Relaxed surfaces of TiZrN2 (R-3m)

Miller indices refer to the conventional cell with roughly a = 3.1 Å, c = 31.4 Å. A slab's termination, or an adsorbate's site, needn't be the most stable one. Unless it was free, the lattice is the bulk crystal's, which may come from another functional.

A (10-14) slab (20 N, 10 Ti and 10 Zr atoms), relaxed in r2SCAN:
40
Lattice="3.1121 0 0 0 11.0697 0 0 0 27.704" pbc="T T F"
Zr 1.556 5.976 7.391
N 0 7.4 8.004
N 0 4.554 8.097
Ti 1.556 8.617 8.834
Ti 1.556 3.49 9.064
N 0 10.03 9.122
Zr 1.556 0.418 9.657
N 0 2.159 9.978
Zr 0 6.206 10.021
N 1.556 4.675 10.516
N 1.556 7.873 10.669
Ti 0 9.394 11.248
Ti 0 3.813 11.576
N 1.556 10.755 11.728
Zr 0 1.209 12.22
N 0 5.592 12.622
N 1.556 2.831 12.712
Zr 1.556 7.226 12.812
N 0 8.76 13.346
Ti 1.556 4.66 13.852
Ti 1.556 10.195 13.852
N 0 0.56 14.359
Zr 1.556 2.093 14.892
N 1.556 6.489 14.992
N 0 3.728 15.082
Zr 0 8.111 15.484
N 1.556 9.635 15.976
Ti 0 5.507 16.128
Ti 0 10.995 16.456
N 1.556 1.447 17.035
N 1.556 4.645 17.188
Zr 0 3.114 17.683
N 0 7.161 17.726
Zr 1.556 8.902 18.047
Ti 1.556 5.83 18.64
N 0 10.36 18.582
Ti 1.556 0.703 18.87
N 0 4.766 19.607
N 0 1.92 19.7
Zr 1.556 3.344 20.313

A (10-14) slab (20 N, 10 Ti and 10 Zr atoms), relaxed in r2SCAN with the first 15 atoms held:
40
Lattice="3.1121 0 0 0 11.0697 0 0 0 27.3311" pbc="T T F"
Ti 0 0 11.719
Ti 0 5.535 11.719
N 1.556 1.414 12.184
Zr 0 2.973 12.598
N 1.556 4.649 12.973
N 0 7.295 13.014
Zr 1.556 8.972 13.389
N 0 10.531 13.804
Ti 1.556 0.875 14.268
Ti 1.556 6.41 14.268
N 0 2.288 14.733
Zr 1.556 3.848 15.147
N 0 5.524 15.522
N 1.556 8.17 15.564
Zr 0 9.847 15.938
Zr 0 1.447 7.529
N 1.556 2.729 7.97
N 0 5.673 8.167
Zr 1.556 7.196 8.357
N 0 8.788 8.692
Ti 1.556 4.64 9.049
Ti 1.556 10.142 9.208
N 0 0.568 9.548
Zr 1.556 2.091 10.081
N 0 3.757 10.449
N 1.556 6.454 10.459
Zr 0 8.107 10.873
N 1.556 9.684 11.245
N 1.556 0.319 16.408
Ti 0 7.249 16.68
Ti 0 1.74 16.802
N 1.556 3.203 17.315
Zr 0 4.758 17.903
N 1.556 6.369 17.943
N 0 9.015 18.116
Zr 1.556 10.78 18.51
N 0 1.11 18.931
Ti 1.556 7.954 18.968
Ti 1.556 2.643 19.272
N 0 3.722 19.686

A (10-17) slab (40 N, 20 Ti and 20 Zr atoms), relaxed in r2SCAN:
80
Lattice="6.2241 0 0 -1.556 12.2136 0 0 0 26.5521" pbc="T T F"
Ti 1.554 1.399 7.982
N 1.557 3.28 8.456
Zr -0.015 4.963 8.476
Zr 3.129 4.973 8.476
N 1.554 6.57 8.475
N 4.671 6.554 8.464
N 4.668 3.433 8.632
N 1.587 9.508 8.739
N 4.637 9.507 8.734
Ti 0.004 8.002 8.819
Ti 3.109 8.049 8.812
N 0.108 0.576 8.949
N 3.002 0.577 8.947
Zr -0.001 10.956 8.878
Zr 3.113 11.141 8.865
Ti -0.085 2.667 9.832
Ti 3.195 2.666 9.829
N 0.011 4.654 10.685
N 3.103 4.652 10.687
Zr 1.56 6.331 10.76
Zr 4.666 6.34 10.76
N 0.002 7.961 10.806
N 3.111 7.96 10.792
Ti 1.572 9.426 10.973
Ti 4.652 9.428 10.975
N 3.112 10.917 11.029
N 0 10.897 11.061
Zr 0.007 0.309 11.19
Zr 3.105 0.309 11.187
N 1.556 2.024 11.29
N 4.667 2.016 11.262
Ti 1.557 3.989 12.135
Ti 4.67 4.003 12.125
N 1.557 6.005 13.041
N 4.668 6.007 13.047
Zr -0.001 7.749 13.012
Zr 3.112 7.752 13.013
N 1.557 9.355 13.123
N 4.668 9.354 13.124
Ti 3.113 10.841 13.23
Ti -0.001 10.811 13.322
N 0.001 0.084 13.428
N 3.111 0.084 13.429
Zr 1.556 1.686 13.539
Zr 4.669 1.69 13.54
N 0 3.431 13.505
N 3.111 3.434 13.511
Ti -0.002 5.435 14.427
Ti 3.111 5.449 14.417
N 0.001 7.422 15.29
N 3.112 7.414 15.262
Zr 1.563 9.129 15.365
Zr 4.661 9.13 15.362
N 0 10.735 15.523
N 3.112 10.754 15.491
Ti 0.016 0.01 15.577
Ti 3.096 0.012 15.579
N 4.666 1.477 15.746
N 1.557 1.478 15.76
Zr 0.002 3.098 15.792
Zr 3.108 3.107 15.792
N 1.565 4.786 15.865
N 4.658 4.784 15.867
Ti 1.473 6.772 16.723
Ti 4.753 6.771 16.72
N 1.666 8.861 17.605
N 4.56 8.862 17.604
Ti 1.559 1.389 17.74
Ti 4.664 1.436 17.733
Zr -0.001 10.511 17.687
Zr 3.113 10.695 17.674
N -1.525 12.145 17.818
N 1.525 12.143 17.813
N 0 6.006 17.92
N -0.003 2.884 18.088
N 3.114 2.869 18.077
Zr 1.539 4.465 18.076
Zr 4.683 4.475 18.076
N 3.111 6.159 18.096
Ti 3.114 8.039 18.57

A (1 0 -1 10) slab (24 N, 12 Ti and 12 Zr atoms), relaxed in r2SCAN:
48
Lattice="3.1121 0 0 0 13.7961 0 0 0 26.3334" pbc="T T F"
Zr 1.556 1.305 7.743
N 0 2.718 7.695
N 0 13.47 7.872
N 0 10.521 8.078
Ti 1.556 12.011 8.192
Ti 0 5.483 8.3
Zr 1.556 8.978 8.361
N 0 7.329 8.716
N 1.556 4.842 9.533
Zr 0 3.1 9.749
N 1.556 1.464 9.898
Ti 0 13.746 10.091
Ti 1.556 6.967 10.203
N 1.556 12.305 10.16
Zr 0 10.704 10.382
N 1.556 9.036 10.612
N 0 6.542 11.672
Zr 1.556 4.836 11.905
N 0 3.247 12.034
N 0 0.288 12.204
Ti 1.556 1.77 12.158
Ti 0 8.631 12.168
Zr 1.556 12.468 12.367
N 0 10.761 12.706
N 1.556 8.3 13.627
Zr 0 6.593 13.967
N 1.556 4.977 14.13
Ti 0 3.495 14.176
Ti 1.556 10.431 14.166
N 1.556 2.018 14.299
Zr 0 0.429 14.428
N 1.556 12.519 14.661
N 0 10.025 15.722
Zr 1.556 8.358 15.951
Ti 0 12.094 16.131
Ti 1.556 5.315 16.243
N 0 6.756 16.174
N 0 3.801 16.436
Zr 1.556 2.165 16.584
N 0 0.423 16.801
N 1.556 11.732 17.618
Zr 0 10.083 17.972
Ti 1.556 13.578 18.034
Ti 0 7.05 18.141
N 1.556 8.54 18.255
N 1.556 5.591 18.461
N 1.556 2.547 18.638
Zr 0 3.96 18.591

A (01-12) slab (16 N, 8 Ti and 8 Zr atoms), relaxed in r2SCAN:
32
Lattice="3.1121 0 0 0 10.6232 0 0 0 27.3652" pbc="T T F"
Zr 0 7.247 7.79
N 1.556 8.57 8.618
N 0 5.695 9.161
Ti 0 9.426 9.774
Ti 1.556 4.229 10.022
Zr 1.556 6.949 10.273
N 0 3.113 10.452
N 1.556 0.017 10.682
N 0 8.18 11.352
Zr 0 1.259 11.556
N 1.556 5.247 11.783
Ti 1.556 9.229 12.391
Ti 0 3.894 12.478
N 1.556 2.5 12.943
Zr 0 6.6 12.936
N 0 10.326 13.318
N 1.556 7.73 14.048
Zr 1.556 0.832 14.429
N 0 4.932 14.422
Ti 1.556 3.538 14.887
Ti 0 8.826 14.975
N 0 2.185 15.582
Zr 1.556 6.174 15.809
N 1.556 9.875 16.013
N 0 7.415 16.684
N 1.556 4.319 16.913
Zr 0 0.483 17.092
Ti 0 3.204 17.343
Ti 1.556 8.63 17.591
N 1.556 1.738 18.204
N 0 9.485 18.747
Zr 1.556 0.186 19.575
